Relaxed structures from a DFT study of gaseous MePO3H2; name: methylphosphonic acid

They can include metastable forms and fragments. An ion may have rearranged or come apart. Learned potentials proposed many of the starting structures.

The neutral form of the molecule with SMILES CP(O)(O)=O (1 C, 5 H, 3 O and 1 P atoms, singlet), relaxed in ωB97X-D3(BJ):
10
pbc="F F F"
C 1.331 -0.078 0.082
P -0.448 -0.006 0.195
O -0.778 1.399 -0.501
O -0.905 -1.115 -0.868
O -1.073 -0.167 1.514
H 1.669 -1.05 0.444
H 1.645 0.057 -0.954
H 1.757 0.712 0.7
H -1.514 1.836 -0.057
H -1.684 -1.587 -0.554

The cation of the molecule with SMILES CP(O)(O)=O (1 C, 5 H, 3 O and 1 P atoms, charge +1, doublet), relaxed in ωB97X-D3(BJ):
10
pbc="F F F"
C 1.389 -0.076 0.076
P -0.361 -0.002 0.135
O -0.781 1.418 -0.324
O -0.905 -1.195 -0.693
O -1.023 -0.179 1.573
H 1.714 -1.049 0.448
H 1.716 0.056 -0.959
H 1.797 0.723 0.699
H -1.698 1.726 -0.255
H -1.847 -1.422 -0.701

The neutral form of the molecule with SMILES CP([O])(=O)O (1 C, 4 H, 3 O and 1 P atoms, doublet), relaxed in ωB97X-D3(BJ):
9
pbc="F F F"
C -1.18 -0.194 0.124
P 0.509 0.36 0.064
O 1.097 0.748 1.408
O 0.727 1.647 -0.71
O 1.232 -0.894 -0.594
H -1.784 0.599 0.565
H -1.533 -0.41 -0.885
H -1.25 -1.095 0.734
H 2.182 -0.76 -0.705

The cation of the molecule with SMILES CP([O])(=O)O (1 C, 4 H, 3 O and 1 P atoms, charge +1, singlet), relaxed in ωB97X-D3(BJ):
9
pbc="F F F"
C -1.495 -0.059 0.599
P 0.924 0.129 -0.519
O -0.022 -0.335 0.556
O 0.63 0.908 -1.687
O 2.298 -0.405 -0.115
H -1.653 0.46 1.54
H -1.771 0.546 -0.261
H -1.964 -1.038 0.586
H 3.053 -0.207 -0.699

The anion of the molecule with SMILES CP([O])(=O)O (1 C, 4 H, 3 O and 1 P atoms, charge -1, singlet), relaxed in ωB97X-D3(BJ):
9
pbc="F F F"
C -1.116 -0.18 0.13
P 0.599 0.449 0.214
O 0.934 0.683 1.646
O 0.789 1.483 -0.855
O 1.436 -0.892 -0.309
H -1.791 0.607 0.475
H -1.378 -0.449 -0.897
H -1.228 -1.052 0.779
H 1.755 -0.65 -1.184

The neutral form of the molecule with SMILES C[P](=O)O (1 C, 4 H, 2 O and 1 P atoms, doublet), relaxed in ωB97X-D3(BJ):
8
pbc="F F F"
C -1.036 -0.036 -0.375
P 0.667 0.539 -0.118
O 0.838 1.565 0.936
O 1.396 -0.879 0.176
H -1.06 -0.796 -1.155
H -1.651 0.818 -0.66
H -1.395 -0.455 0.568
H 2.24 -0.756 0.628

The cation of the molecule with SMILES C[P](=O)O (1 C, 4 H, 2 O and 1 P atoms, charge +1, singlet), relaxed in ωB97X-D3(BJ):
8
pbc="F F F"
C -1.084 -0.023 -0.317
P 0.545 0.4 0.205
O 1.035 1.711 0.523
O 1.38 -0.885 0.276
H -1.012 -0.563 -1.266
H -1.66 0.898 -0.414
H -1.517 -0.689 0.438
H 2.314 -0.849 0.554

The anion of the molecule with SMILES C[P](=O)O (1 C, 4 H, 2 O and 1 P atoms, charge -1, singlet), relaxed in ωB97X-D3(BJ):
8
pbc="F F F"
C -0.92 -0.075 -0.41
P 0.785 0.716 -0.354
O 0.764 1.523 0.945
O 1.624 -0.719 0.054
H -0.961 -0.853 -1.181
H -1.664 0.697 -0.639
H -1.151 -0.511 0.571
H 1.523 -0.78 1.014
